Relaxed structures: Fm-3m Al(100) on I41/a SrWO4(001)

4 cells of Al(100) on 1 of SrWO4(001), with [01-1] along [100]; the film is strained by −3.9% and −3.9% in the plane and +4.4% along its normal. The learned potential PET-MAD placed the film on the substrate, for up to three pairs of terminations. DFT then relaxed up to 6 Å on each side of the interface, with the rest of the substrate held and the rest of the film rigid, and the same atoms of each slab alone.

The interface (Al24O28Sr7W7), relaxed in r2SCAN+rVV10:
66
Lattice="5.4062 0 0 0 5.4062 0 0 0 46.08" pbc="T T F"
O 4.549 1.18 6.898
O 0.85 4.234 6.896
Sr 2.697 2.704 7.848
W 5.401 0.002 7.897
O 1.288 0.875 8.816
O 4.111 4.533 8.814
O 4.134 1.89 9.803
O 1.267 3.517 9.804
Sr 2.701 0 10.777
W 5.404 2.703 10.765
O 0.777 1.449 11.764
O 4.627 3.958 11.765
O 3.48 1.431 12.764
O 1.926 3.975 12.764
Sr 0 0 13.753
W 2.703 2.703 13.753
O 1.431 1.926 14.741
O 3.975 3.48 14.741
O 3.975 0.777 15.725
O 1.431 4.629 15.725
W 2.703 0 16.713
Sr 0 2.703 16.713
O 1.926 1.272 17.702
O 3.48 4.134 17.702
O 4.629 1.272 18.686
O 0.777 4.134 18.686
W 0 0 19.674
Sr 2.703 2.703 19.674
O 1.272 0.777 20.662
O 4.134 4.629 20.662
O 4.2 1.906 21.665
O 1.204 3.507 21.673
Sr 2.723 5.401 22.606
W 0.009 2.687 22.708
O 0.929 1.468 23.657
O 4.507 3.889 23.709
O 3.688 1.374 24.484
O 1.81 4.021 24.487
W 2.804 2.737 25.287
Sr 0.078 0.023 25.633
O 1.71 1.922 26.482
O 3.901 3.55 26.483
Al 1.609 1.769 28.408
Al 4.014 3.702 28.419
Al 4.336 0.998 28.845
Al 1.29 4.475 28.84
Al 0.118 2.735 30.768
Al 2.82 2.724 30.788
Al 2.823 0.021 30.885
Al 0.121 0.032 31.015
Al 1.471 1.377 32.917
Al 4.178 4.085 32.915
Al 4.161 1.415 32.95
Al 1.488 4.048 32.95
Al 0.121 0.028 35.026
Al 2.824 0.028 35.026
Al 0.121 2.731 35.026
Al 2.824 2.731 35.026
Al 1.47 1.378 37.112
Al 4.173 1.378 37.112
Al 1.47 4.081 37.112
Al 4.173 4.081 37.112
Al 0.12 0.025 39.2
Al 2.823 0.025 39.2
Al 0.12 2.728 39.2
Al 2.823 2.728 39.2

The strained slab of Fm-3m Al(100) alone (Al24), relaxed in r2SCAN+rVV10:
24
Lattice="5.4062 0 0 0 5.4062 0 0 0 24" pbc="T T F"
Al 1.483 1.382 6.786
Al 4.186 1.382 6.786
Al 1.483 4.085 6.786
Al 4.186 4.085 6.786
Al 0.131 0.031 8.866
Al 2.835 0.031 8.866
Al 0.131 2.734 8.866
Al 2.835 2.734 8.866
Al 1.483 1.383 10.935
Al 4.186 1.383 10.935
Al 1.483 4.086 10.935
Al 4.186 4.086 10.935
Al 0.132 0.032 13.037
Al 2.835 0.032 13.037
Al 0.132 2.735 13.037
Al 2.835 2.735 13.037
Al 1.481 1.381 15.123
Al 4.184 1.381 15.123
Al 1.481 4.084 15.123
Al 4.184 4.084 15.123
Al 0.131 0.029 17.211
Al 2.834 0.029 17.211
Al 0.131 2.732 17.211
Al 2.834 2.732 17.211
